Relaxed point defects in ScBO3 (R-3c)

Each is one defect in a periodic cell, named by the atoms that it adds and removes. Nearby atoms may have rearranged, and its site needn't be the most stable one. Unless it was free, the lattice is the bulk crystal's, which may come from another functional.

One interstitial H atom (B8HO24Sc8, net moment 1 μB), relaxed in r2SCAN with the lattice free:
41
Lattice="4.7656 2.7514 -5.1238 0 5.5028 5.1238 4.7656 -2.7515 5.1239" pbc="T T T"
O 6.138 2.745 -1.275
B 4.761 2.762 -1.264
O 4.076 3.954 -1.286
O 4.052 1.578 -1.224
Sc 2.398 4.141 0.01
Sc 7.135 4.134 0.01
Sc 4.773 8.24 0.01
Sc 4.769 0.002 0.055
O 5.435 4.268 1.243
O 3.364 5.546 1.243
O 5.506 6.7 1.243
O 3.081 0.198 1.305
O 7.852 0.181 1.302
O 1.008 1.379 1.282
B 2.383 1.39 1.295
O 5.782 1.365 1.305
B 7.163 1.374 1.295
O 3.071 2.583 1.302
O 7.841 2.57 1.282
B 4.768 5.505 1.403
Sc 2.4 -1.361 2.573
Sc 7.133 -1.368 2.573
Sc 4.773 2.734 2.573
Sc 0.003 2.753 2.561
H 4.768 5.505 2.804
O 1.692 2.928 3.837
O 6.46 2.947 3.848
O 8.538 4.129 3.838
O 1.708 5.319 3.848
O 4.086 -1.195 3.855
B 4.768 0.002 3.861
O 6.146 0.01 3.855
O 4.073 1.191 3.855
B 2.382 4.118 3.86
O 3.763 4.096 3.899
B 7.163 4.131 3.86
O 6.492 5.338 3.899
O 5.456 1.559 6.405
O 3.382 2.744 6.426
B 4.76 2.745 6.419
O 5.442 3.946 6.429
